Relaxed structures from a DFT study of these cases:
- the reaction Zr* + PMe3(g) → Zr(PMe3)* at the added Zr atom (originally bonded to 6 F) on β-ZrF4(100) with one added ZrF4 unit
- the reaction Zr(PMe3)* + 4 F* → ZrF4(PMe3)(g) at the added Zr atom (originally bonded to 6 F) on β-ZrF4(100) with one added ZrF4 unit
- the reaction Zr* + 4 F* → ZrF4(g) at the added Zr atom (originally bonded to 6 F) on β-ZrF4(100) with one added ZrF4 unit
- the reaction Zr* + 4 F* + PMe3(g) → ZrF4(PMe3)(g) at the added Zr atom (originally bonded to 6 F) on β-ZrF4(100) with one added ZrF4 unit
- the etch reaction ZrF4(s) + PMe3(g) → ZrF4(PMe3)(g) of bulk ZrF4 (C2/c)
- the added Zr atom (originally bonded to 6 F) carrying 1 PMe3 on β-ZrF4(100) with one added ZrF4 unit

They can include metastable forms and reference structures, such as a clean host or a free molecule. Learned potentials proposed many of the starting structures, and made any amorphous part.

A slab (C3F132H9PZr33), relaxed in r2SCAN+rVV10 with the first 54 atoms held:
178
Lattice="12.5928 0 0 3.1541 12.1914 0 0 0 35" pbc="T T F"
F 8.293 0.229 6.013
F 3.203 1.425 6
F 3.574 6.325 6.014
F 11.076 7.521 6
F 10.513 4.226 6.604
F 6.764 6.041 6.618
F 5.794 10.322 6.604
F 14.638 12.137 6.617
F 1.495 4.386 6.896
F 9.369 10.482 6.896
F 5.878 0.895 7.079
F 13.751 6.991 7.079
F 4.005 3.724 7.285
F 11.879 9.819 7.285
Zr 4.113 1.719 7.613
Zr 2.83 5.574 7.57
Zr 11.987 7.815 7.613
Zr 10.704 11.67 7.57
F 10.845 2.102 8.087
F 6.126 8.197 8.088
F 8.74 5.354 8.188
F 4.021 11.45 8.188
F 11.486 5.972 8.32
F 6.767 12.068 8.32
F 4.787 5.819 8.4
F 12.66 11.915 8.4
Zr 11.532 0.152 8.48
Zr 10.416 4.125 8.471
Zr 6.812 6.248 8.48
Zr 5.697 10.221 8.471
F 7.436 0.999 9.049
F 2.662 2.151 9
F 2.717 7.094 9.049
F 10.536 8.247 9.001
F 0.376 1.393 9.327
F 5.309 2.244 9.284
F 8.855 3.015 9.265
F 12.305 3.808 9.312
F 6.688 4.335 9.289
F 8.249 7.488 9.327
F 13.182 8.34 9.285
F 4.135 9.111 9.265
F 7.586 9.904 9.312
F 14.561 10.431 9.289
F 2.225 4.56 9.396
F 10.1 10.656 9.396
F 10.72 0.757 10.428
Zr 7.088 2.545 10.386
Zr 1.327 2.974 10.4
F 10.132 5.055 10.414
F 6.001 6.853 10.428
Zr 2.369 8.641 10.386
Zr 9.201 9.069 10.4
F 5.413 11.15 10.414
F 14.072 7.056 11.439
F 11.008 9.432 11.431
F 6.196 0.981 11.459
F 1.84 1.195 11.457
F 8.641 1.624 11.482
F 3.1 3.362 11.486
F 5.615 3.499 11.544
F 8.037 4.027 11.47
F 9.709 7.3 11.451
F 3.927 7.742 11.511
F 3.319 10.14 11.476
F 8.672 10.742 11.53
F 12.288 2.456 11.565
F 13.414 4.634 11.564
F 7.551 8.559 11.554
F 13.513 9.583 11.563
Zr 9.384 5.387 12.332
F 7.492 6.172 12.308
Zr 4.67 11.484 12.35
F 12.228 0.097 12.352
Zr 10.607 1.468 12.363
F 10.302 3.485 12.369
Zr 5.891 7.559 12.37
F 5.583 9.595 12.417
F 5.086 5.703 12.811
F 11.392 5.685 12.766
F 6.676 11.81 12.765
F 13.003 11.784 12.773
F 10.593 11.327 12.997
Zr 12.159 9.925 13.129
F 4.629 1.796 13.194
Zr 4.302 3.809 13.167
F 2.684 5.179 13.212
Zr 13.392 5.995 13.187
F 12.457 7.893 13.17
Zr 8.693 12.086 13.168
F 9.375 6.736 13.943
F 2.218 7.43 13.871
F 10.472 9.016 13.906
F 1.495 0.609 13.989
F 9.283 1.803 13.964
F 2.613 2.8 13.964
F 6.273 3.636 14.023
F 13.05 4.038 14.05
F 8.662 4.34 14.017
F 4.635 7.945 14.048
F 7.134 7.888 14.032
F 8.361 10.184 14.005
F 6.906 1.214 14.067
F 11.797 1.844 14.085
F 14.005 9.756 14.136
F 3.884 10.404 14.073
F 4.87 0.208 15.139
Zr 0.978 2.306 15.121
Zr 7.84 2.759 15.14
F 4.187 4.442 15.126
F 12.815 6.288 15.116
Zr 8.884 8.398 15.098
Zr 3.061 8.798 15.125
F 11.909 10.851 15.074
F 10.673 7.636 15.946
F 9.639 3.15 16.114
F 3.537 6.93 16.104
F 0.215 0.687 16.246
F 2.65 1.427 16.205
F 1.924 3.809 16.226
F 14.023 8.212 16.235
F 7.294 9.187 16.169
F 9.705 10 16.218
F 8.273 0.965 16.252
F 6.077 2.315 16.258
F 7.485 4.348 16.439
F 8.284 6.899 16.4
F 15.05 10.419 16.429
F 12.174 3.076 16.481
F 4.645 9.187 16.481
Zr 4.531 1.191 17.042
Zr 3.353 5.105 17.046
Zr 11.176 11.204 16.992
F 12.121 9.398 17.122
F 5.415 5.473 17.159
Zr 12.381 7.249 17.179
F 6.829 11.482 17.223
F 11.5 5.405 17.335
F 14.072 5.92 17.336
F 6.276 0.052 17.409
F 4.044 3.167 17.474
F 13.09 11.772 17.629
Zr 10.708 3.479 17.948
Zr 6.131 9.688 17.894
Zr 15.167 11.814 17.896
Zr 7.314 5.812 17.975
F 6.205 7.622 17.99
F 4.5 11.201 18.056
F 9.196 4.911 18.217
F 11.745 1.531 18.445
F 10.676 7.673 18.454
F 9.312 2.345 18.615
F 8.082 9.594 18.585
F 10.58 10.484 18.778
F 4.389 1.075 18.921
F 3.467 5.339 18.912
F 13.148 7.665 18.865
F 8.285 7.074 19.269
F 6.719 4.757 19.42
F 11.558 3.949 19.588
F 14.908 11.02 19.579
F 5.616 9.555 19.698
Zr 9.611 8.753 19.907
H 9.474 4.63 20.787
H 12.242 5.764 20.824
F 11.04 9.383 21.016
F 8.283 9.139 21.217
C 9.286 5.193 21.698
C 11.972 6.321 21.719
P 10.212 6.753 21.678
H 12.553 7.242 21.748
H 8.219 5.408 21.754
H 9.58 4.586 22.556
H 12.195 5.714 22.598
C 9.892 7.475 23.313
H 8.835 7.726 23.395
H 10.471 8.392 23.413
H 10.17 6.776 24.103

A slab (C3F132H9PZr33), relaxed in r2SCAN+rVV10 with the first 54 atoms held:
178
Lattice="12.5928 0 0 3.1541 12.1914 0 0 0 35" pbc="T T F"
F 8.293 0.229 6.013
F 3.203 1.425 6
F 3.574 6.325 6.014
F 11.076 7.521 6
F 10.513 4.226 6.604
F 6.764 6.041 6.618
F 5.794 10.322 6.604
F 14.638 12.137 6.617
F 1.495 4.386 6.896
F 9.369 10.482 6.896
F 5.878 0.895 7.079
F 13.751 6.991 7.079
F 4.005 3.724 7.285
F 11.879 9.819 7.285
Zr 4.113 1.719 7.613
Zr 2.83 5.574 7.57
Zr 11.987 7.815 7.613
Zr 10.704 11.67 7.57
F 10.845 2.102 8.087
F 6.126 8.197 8.088
F 8.74 5.354 8.188
F 4.021 11.45 8.188
F 11.486 5.972 8.32
F 6.767 12.068 8.32
F 4.787 5.819 8.4
F 12.66 11.915 8.4
Zr 11.532 0.152 8.48
Zr 10.416 4.125 8.471
Zr 6.812 6.248 8.48
Zr 5.697 10.221 8.471
F 7.436 0.999 9.049
F 2.662 2.151 9
F 2.717 7.094 9.049
F 10.536 8.247 9.001
F 0.376 1.393 9.327
F 5.309 2.244 9.284
F 8.855 3.015 9.265
F 12.305 3.808 9.312
F 6.688 4.335 9.289
F 8.249 7.488 9.327
F 13.182 8.34 9.285
F 4.135 9.111 9.265
F 7.586 9.904 9.312
F 14.561 10.431 9.289
F 2.225 4.56 9.396
F 10.1 10.656 9.396
F 10.72 0.757 10.428
Zr 7.088 2.545 10.386
Zr 1.327 2.974 10.4
F 10.132 5.055 10.414
F 6.001 6.853 10.428
Zr 2.369 8.641 10.386
Zr 9.201 9.069 10.4
F 5.413 11.15 10.414
F 14.073 7.052 11.432
F 9.706 7.294 11.441
F 11.003 9.42 11.434
F 6.19 0.983 11.46
F 1.842 1.195 11.457
F 8.638 1.626 11.483
F 3.101 3.364 11.49
F 5.613 3.496 11.545
F 8.033 4.031 11.47
F 3.928 7.743 11.51
F 3.319 10.142 11.475
F 8.661 10.741 11.529
F 12.288 2.458 11.565
F 13.418 4.632 11.569
F 7.552 8.555 11.556
F 13.514 9.583 11.564
Zr 9.383 5.387 12.331
F 7.487 6.172 12.322
F 12.229 0.1 12.352
Zr 10.608 1.469 12.361
F 10.297 3.483 12.366
Zr 5.892 7.559 12.373
F 5.584 9.596 12.416
Zr 4.67 11.485 12.351
F 5.083 5.701 12.813
F 11.392 5.679 12.767
F 6.676 11.81 12.776
F 13.006 11.785 12.761
F 10.592 11.326 12.96
Zr 12.16 9.93 13.126
F 4.632 1.793 13.211
Zr 4.302 3.806 13.17
F 2.684 5.181 13.229
Zr 13.391 6 13.186
F 12.452 7.893 13.154
Zr 8.698 12.083 13.166
F 9.376 6.755 13.919
F 2.217 7.447 13.851
F 10.495 9.031 13.942
F 1.489 0.609 13.992
F 9.286 1.799 13.965
F 2.604 2.799 13.959
F 6.284 3.626 14.019
F 8.672 4.346 14.025
F 4.638 7.945 14.047
F 7.129 7.915 14.04
F 8.373 10.183 14.018
F 6.913 1.194 14.079
F 11.796 1.849 14.085
F 13.046 4.047 14.06
F 3.877 10.402 14.071
F 13.984 9.759 14.156
F 11.89 10.92 15.043
F 4.872 0.193 15.149
Zr 0.97 2.312 15.124
Zr 7.85 2.758 15.143
F 4.197 4.42 15.131
F 12.816 6.305 15.115
Zr 8.887 8.39 15.107
Zr 3.063 8.793 15.125
F 10.637 7.601 15.95
F 9.636 3.148 16.125
F 3.542 6.913 16.08
F 0.216 0.688 16.249
F 2.654 1.421 16.199
F 1.93 3.801 16.23
F 14.054 8.197 16.236
F 7.33 9.173 16.244
F 9.704 9.994 16.242
F 8.269 0.977 16.278
F 6.072 2.292 16.251
F 8.232 6.854 16.337
F 15.065 10.416 16.432
F 12.173 3.08 16.493
F 7.462 4.321 16.451
F 4.656 9.173 16.488
Zr 4.53 1.182 17.026
Zr 3.357 5.103 17.047
F 12.135 9.401 17.002
Zr 11.186 11.204 16.974
F 5.416 5.502 17.147
Zr 12.385 7.257 17.184
F 6.82 11.476 17.228
F 14.078 5.914 17.34
F 6.275 0.033 17.444
F 11.501 5.417 17.362
F 4.055 3.157 17.471
F 13.098 11.766 17.625
Zr 6.113 9.689 17.917
Zr 15.165 11.817 17.897
Zr 10.715 3.483 17.983
Zr 7.32 5.807 17.968
F 6.211 7.634 18.053
F 4.499 11.194 18.062
F 9.18 4.88 18.211
F 10.702 7.749 18.425
F 11.772 1.529 18.459
F 9.334 2.308 18.625
F 8.041 9.684 18.717
F 13.202 7.748 18.813
F 10.711 10.463 18.787
F 4.383 1.071 18.921
F 3.485 5.324 18.911
F 8.384 7.099 19.146
F 6.703 4.778 19.419
F 11.56 3.949 19.609
F 14.91 11.045 19.593
F 5.608 9.599 19.735
Zr 9.61 8.771 19.915
H 6.543 0.797 20.005
H 8.028 0.237 20.798
H 7.105 11.91 20.82
C 6.963 0.424 20.937
F 11.203 8.677 20.939
F 8.543 8.261 21.417
P 9.286 11.071 21.409
H 6.833 1.185 21.708
C 7.559 11.523 21.731
H 7.012 10.634 22.047
H 4.346 0.096 22.508
H 11.028 10.469 22.954
C 9.963 10.68 23.047
H 9.47 9.786 23.429
H 9.809 11.51 23.738

A slab (C3F132H9PZr33), relaxed in r2SCAN+rVV10 with the first 54 atoms held:
178
Lattice="12.5928 0 0 3.1541 12.1914 0 0 0 35" pbc="T T F"
F 8.293 0.229 6.013
F 3.203 1.425 6
F 3.574 6.325 6.014
F 11.076 7.521 6
F 10.513 4.226 6.604
F 6.764 6.041 6.618
F 5.794 10.322 6.604
F 14.638 12.137 6.617
F 1.495 4.386 6.896
F 9.369 10.482 6.896
F 5.878 0.895 7.079
F 13.751 6.991 7.079
F 4.005 3.724 7.285
F 11.879 9.819 7.285
Zr 4.113 1.719 7.613
Zr 2.83 5.574 7.57
Zr 11.987 7.815 7.613
Zr 10.704 11.67 7.57
F 10.845 2.102 8.087
F 6.126 8.197 8.088
F 8.74 5.354 8.188
F 4.021 11.45 8.188
F 11.486 5.972 8.32
F 6.767 12.068 8.32
F 4.787 5.819 8.4
F 12.66 11.915 8.4
Zr 11.532 0.152 8.48
Zr 10.416 4.125 8.471
Zr 6.812 6.248 8.48
Zr 5.697 10.221 8.471
F 7.436 0.999 9.049
F 2.662 2.151 9
F 2.717 7.094 9.049
F 10.536 8.247 9.001
F 0.376 1.393 9.327
F 5.309 2.244 9.284
F 8.855 3.015 9.265
F 12.305 3.808 9.312
F 6.688 4.335 9.289
F 8.249 7.488 9.327
F 13.182 8.34 9.285
F 4.135 9.111 9.265
F 7.586 9.904 9.312
F 14.561 10.431 9.289
F 2.225 4.56 9.396
F 10.1 10.656 9.396
F 10.72 0.757 10.428
Zr 7.088 2.545 10.386
Zr 1.327 2.974 10.4
F 10.132 5.055 10.414
F 6.001 6.853 10.428
Zr 2.369 8.641 10.386
Zr 9.201 9.069 10.4
F 5.413 11.15 10.414
F 14.065 7.058 11.439
F 11.017 9.437 11.418
F 6.193 0.981 11.454
F 1.841 1.196 11.457
F 8.641 1.623 11.485
F 3.102 3.363 11.487
F 5.618 3.499 11.549
F 8.039 4.024 11.469
F 9.71 7.301 11.453
F 3.925 7.739 11.51
F 3.321 10.139 11.475
F 8.672 10.739 11.533
F 12.288 2.456 11.567
F 13.413 4.634 11.561
F 7.55 8.558 11.553
F 13.516 9.582 11.569
F 12.229 0.096 12.348
Zr 9.383 5.386 12.332
F 7.49 6.168 12.301
Zr 10.609 1.466 12.363
F 10.303 3.484 12.371
Zr 5.89 7.558 12.37
F 5.583 9.594 12.419
Zr 4.67 11.484 12.35
F 5.086 5.702 12.814
F 11.391 5.687 12.765
F 6.676 11.812 12.763
F 13.005 11.784 12.776
F 10.595 11.338 12.989
Zr 12.155 9.927 13.128
F 4.627 1.797 13.191
Zr 4.3 3.809 13.169
F 2.683 5.179 13.21
Zr 13.391 5.994 13.184
F 12.452 7.896 13.186
Zr 8.694 12.09 13.165
F 9.365 6.725 13.944
F 2.219 7.432 13.865
F 10.438 9.024 13.855
F 1.494 0.608 13.99
F 9.289 1.8 13.97
F 2.611 2.8 13.966
F 6.266 3.635 14.037
F 13.048 4.028 14.043
F 8.661 4.33 14.016
F 7.138 7.883 14.026
F 8.352 10.2 14.014
F 6.908 1.223 14.06
F 11.796 1.833 14.09
F 4.636 7.945 14.05
F 14.002 9.76 14.14
F 3.88 10.404 14.073
F 4.883 0.22 15.141
Zr 0.975 2.303 15.123
Zr 7.844 2.752 15.14
F 4.177 4.445 15.129
F 12.83 6.269 15.113
Zr 8.89 8.406 15.086
Zr 3.056 8.798 15.124
F 11.89 10.834 15.074
F 10.706 7.655 15.872
F 9.624 3.144 16.136
F 3.538 6.928 16.109
F 7.274 9.191 16.135
F 2.66 1.43 16.197
F 1.916 3.802 16.231
F 14.02 8.206 16.227
F 9.707 9.987 16.233
F 0.233 0.681 16.262
F 8.268 0.95 16.251
F 6.095 2.317 16.282
F 7.487 4.37 16.421
F 8.315 6.923 16.418
F 15.052 10.416 16.44
F 12.164 3.067 16.485
F 4.643 9.187 16.475
Zr 4.535 1.192 17.045
Zr 3.34 5.104 17.047
Zr 11.177 11.196 17.012
F 12.131 9.403 17.125
F 5.414 5.449 17.165
Zr 12.366 7.245 17.165
F 6.819 11.488 17.21
F 11.467 5.402 17.302
F 14.062 5.91 17.332
F 6.269 0.036 17.422
F 4.042 3.168 17.476
F 13.1 11.78 17.625
Zr 7.309 5.815 17.942
Zr 6.142 9.688 17.87
Zr 15.17 11.815 17.906
Zr 10.712 3.486 17.969
F 6.201 7.613 17.957
F 4.499 11.171 18.084
F 9.172 4.907 18.24
F 10.626 7.69 18.352
F 11.755 1.535 18.458
F 8.1 9.565 18.507
F 9.32 2.347 18.64
F 13.119 7.645 18.85
F 10.639 10.509 18.828
F 4.374 1.074 18.921
F 3.472 5.351 18.91
F 8.285 7.113 19.25
F 6.723 4.877 19.478
F 11.562 3.992 19.591
F 14.905 11.038 19.596
F 5.703 9.52 19.7
Zr 9.602 8.736 19.882
F 11.269 8.766 20.799
H 8.957 4.895 21.032
F 8.702 9.945 21.06
H 10.599 5.252 21.587
H 6.763 6.601 21.593
C 9.541 5.345 21.836
P 9.083 7.092 21.998
C 7.315 7.074 22.406
H 6.96 8.099 22.519
H 9.338 4.806 22.764
H 7.133 6.519 23.328
H 11.001 7.67 23.315
C 9.925 7.686 23.488
H 9.626 8.718 23.675
H 9.679 7.07 24.354

A slab (C3F132H9PZr33), relaxed in r2SCAN+rVV10 with the first 54 atoms held:
178
Lattice="12.5928 0 0 3.1541 12.1914 0 0 0 35" pbc="T T F"
F 8.293 0.229 6.013
F 3.203 1.425 6
F 3.574 6.325 6.014
F 11.076 7.521 6
F 10.513 4.226 6.604
F 6.764 6.041 6.618
F 5.794 10.322 6.604
F 14.638 12.137 6.617
F 1.495 4.386 6.896
F 9.369 10.482 6.896
F 5.878 0.895 7.079
F 13.751 6.991 7.079
F 4.005 3.724 7.285
F 11.879 9.819 7.285
Zr 4.113 1.719 7.613
Zr 2.83 5.574 7.57
Zr 11.987 7.815 7.613
Zr 10.704 11.67 7.57
F 10.845 2.102 8.087
F 6.126 8.197 8.088
F 8.74 5.354 8.188
F 4.021 11.45 8.188
F 11.486 5.972 8.32
F 6.767 12.068 8.32
F 4.787 5.819 8.4
F 12.66 11.915 8.4
Zr 11.532 0.152 8.48
Zr 10.416 4.125 8.471
Zr 6.812 6.248 8.48
Zr 5.697 10.221 8.471
F 7.436 0.999 9.049
F 2.662 2.151 9
F 2.717 7.094 9.049
F 10.536 8.247 9.001
F 0.376 1.393 9.327
F 5.309 2.244 9.284
F 8.855 3.015 9.265
F 12.305 3.808 9.312
F 6.688 4.335 9.289
F 8.249 7.488 9.327
F 13.182 8.34 9.285
F 4.135 9.111 9.265
F 7.586 9.904 9.312
F 14.561 10.431 9.289
F 2.225 4.56 9.396
F 10.1 10.656 9.396
F 10.72 0.757 10.428
Zr 7.088 2.545 10.386
Zr 1.327 2.974 10.4
F 10.132 5.055 10.414
F 6.001 6.853 10.428
Zr 2.369 8.641 10.386
Zr 9.201 9.069 10.4
F 5.413 11.15 10.414
F 14.054 7.042 11.41
F 9.715 7.29 11.421
F 6.218 0.986 11.485
F 1.836 1.195 11.455
F 8.649 1.631 11.474
F 3.093 3.356 11.494
F 5.603 3.505 11.529
F 8.035 4.026 11.484
F 13.409 4.638 11.548
F 3.92 7.745 11.512
F 7.554 8.566 11.546
F 10.977 9.423 11.486
F 3.306 10.145 11.487
F 8.676 10.766 11.51
F 12.284 2.46 11.562
F 13.488 9.562 11.553
Zr 9.385 5.409 12.345
F 7.491 6.173 12.307
Zr 4.668 11.486 12.345
F 12.225 0.099 12.364
Zr 10.605 1.471 12.354
F 10.297 3.493 12.387
Zr 5.908 7.565 12.383
F 5.574 9.597 12.404
F 12.979 11.785 12.731
F 5.087 5.705 12.812
F 11.396 5.688 12.782
F 6.669 11.811 12.765
F 10.588 11.298 13.057
F 4.647 1.79 13.203
Zr 4.313 3.803 13.157
F 2.686 5.168 13.213
Zr 13.402 5.993 13.155
F 12.469 7.888 13.197
Zr 12.16 9.923 13.152
Zr 8.686 12.054 13.184
F 2.232 7.45 13.787
F 9.376 6.827 13.898
F 8.354 10.121 13.938
F 1.498 0.626 13.985
F 9.274 1.794 13.952
F 2.644 2.795 13.989
F 6.297 3.626 13.992
F 13.057 4.006 14.003
F 8.666 4.373 14.045
F 7.13 7.92 14.025
F 6.908 1.176 14.093
F 11.785 1.847 14.081
F 4.632 7.951 14.052
F 10.556 9.03 14.076
F 14.067 9.807 14.05
F 3.925 10.424 14.097
F 4.824 0.18 15.145
Zr 0.975 2.316 15.101
Zr 7.842 2.751 15.11
F 4.218 4.456 15.113
F 12.9 6.217 15.115
Zr 3.036 8.807 15.066
F 12.065 10.918 15.113
Zr 8.869 8.409 15.227
F 10.698 7.454 15.939
F 9.68 10.355 15.955
F 9.647 3.152 16.084
F 8.052 6.698 16.11
F 3.418 6.934 16.05
F 13.893 8.266 16.062
F 7.162 9.266 16.115
F 12.747 0.677 16.196
F 6.05 2.26 16.193
F 1.925 3.847 16.198
F 8.312 0.98 16.272
F 2.611 1.437 16.251
F 15.007 10.392 16.437
F 12.192 3.058 16.479
F 7.415 4.225 16.49
F 4.566 9.13 16.491
Zr 11.153 11.245 16.949
Zr 4.521 1.195 17.042
Zr 3.363 5.116 17.014
F 5.402 5.605 17.069
Zr 12.42 7.211 17.114
F 11.878 9.344 17.084
F 11.589 5.346 17.289
F 6.869 11.487 17.26
F 4.078 3.196 17.432
F 14.085 5.931 17.395
F 9.096 8.531 17.382
F 6.316 0.121 17.52
F 13.06 11.667 17.744
Zr 15.151 11.839 17.842
Zr 10.7 3.5 17.929
Zr 7.312 5.792 17.881
Zr 6.021 9.721 17.858
F 4.518 11.304 17.907
F 6.382 7.672 18.004
F 9.223 4.984 18.063
F 11.667 1.543 18.401
F 9.259 2.419 18.6
F 13.357 7.951 18.634
F 10.923 7.38 18.689
F 10.497 10.436 18.819
F 4.342 1.135 18.924
F 3.516 5.346 18.881
F 7.743 9.833 19.008
F 6.673 4.698 19.276
F 8.358 6.938 19.323
Zr 9.489 8.672 19.442
F 5.09 9.367 19.468
F 11.504 3.988 19.585
F 15.114 11.191 19.612
H 13.431 9.6 20.162
H 12.902 6.842 20.638
H 12.556 10.876 21.032
C 12.927 9.852 21.091
F 8.664 8.76 21.165
P 11.55 8.705 21.331
C 12.32 7.071 21.529
H 11.556 6.304 21.653
H 13.644 9.78 21.911
H 12.977 7.07 22.401
C 10.908 9.104 22.982
H 10.458 10.097 22.974
H 10.134 8.389 23.256
H 11.715 9.077 23.716

A molecule (C3F4H9PZr), relaxed in r2SCAN+rVV10:
18
C3F4H9PZr
Zr -0.235 -2.245 1.305
F -1.099 -2.708 -0.349
F -0.404 -3.907 2.251
F -1.194 -1.076 2.492
F 1.679 -2.068 1.27
P 0.022 0.229 -0.126
C 0.963 0.108 -1.681
C -1.551 0.989 -0.642
C 0.865 1.568 0.777
H 1.03 1.073 -2.187
H 0.476 -0.611 -2.34
H 1.969 -0.255 -1.465
H -1.387 1.92 -1.187
H -2.158 1.191 0.241
H -2.095 0.29 -1.277
H 0.315 1.785 1.693
H 1.868 1.24 1.052
H 0.936 2.476 0.175
